Relaxed point defects in AlZr3 (Pm-3m)

Each is one defect in a periodic cell, named by the atoms that it adds and removes. Nearby atoms may have rearranged, and its site needn't be the most stable one. Unless it was free, the lattice is the bulk crystal's, which may come from another functional.

One interstitial O atom (Al12OZr36), relaxed in r2SCAN with the lattice free:
49
Lattice="8.7673 0 0 -4.3836 -4.3836 13.1658 -17.5346 -17.5346 26.3316" pbc="T T T"
Zr -2.192 -2.195 4.423
Zr 2.192 -2.195 4.392
Zr -2.192 -4.379 6.588
Zr 2.192 -4.385 6.59
Zr -0.008 -2.195 6.588
Zr 4.392 -2.195 6.588
Al -4.383 -4.387 8.771
Al 0 -4.387 8.771
Zr -4.392 -6.579 10.953
Zr 0.008 -6.579 10.953
Zr -2.192 -4.389 10.952
Zr 2.192 -4.395 10.953
Zr -6.575 -6.579 13.118
Zr -2.192 -6.579 13.149
Al -4.383 -4.387 13.152
Al 0 -4.387 13.152
Zr -6.575 -8.76 15.354
Zr -2.192 -8.709 15.354
Zr -4.395 -6.579 15.354
Zr 0.011 -6.579 15.354
Zr -10.959 -10.963 17.603
Zr -6.575 -10.963 17.558
Al -8.767 -8.771 17.555
Al -4.383 -8.771 17.555
Zr -8.765 -10.963 19.756
Zr -4.386 -10.963 19.756
Al -13.151 -13.155 21.936
Al -8.767 -13.155 21.936
Zr -10.959 -10.963 21.925
Zr -6.575 -10.963 21.936
Zr -13.149 -15.346 24.117
Zr -8.769 -15.346 24.117
Zr -6.575 -13.152 24.117
Zr -10.959 -13.146 24.119
Zr -15.343 -15.346 26.27
Zr -10.959 -15.346 26.315
Al -13.151 -13.155 26.318
Al -8.767 -13.155 26.318
Zr -15.343 -17.6 28.519
Zr -10.959 -17.549 28.519
O -15.343 -15.346 28.519
Zr -13.089 -15.346 28.519
Zr -8.829 -15.346 28.519
Al -17.534 -17.538 30.721
Al -13.151 -17.538 30.721
Zr -15.343 -17.54 32.921
Zr -10.959 -17.546 32.92
Zr -19.726 -19.73 35.114
Zr -15.343 -19.73 35.102
